Relaxed crystal structures

BaVO3 (I4/mcm), relaxed in r2SCAN+U:
{"group": "I4/mcm", "cell": {"a": 5.545, "c": 8.088}, "sites": [["Ba", "4a", 0, 0, 0.25], ["V", "4d", 0, 0.5, 0], ["O", "4b", 0, 0.5, 0.25], ["O", "8h", 0.2365, 0.7365, 0]]}
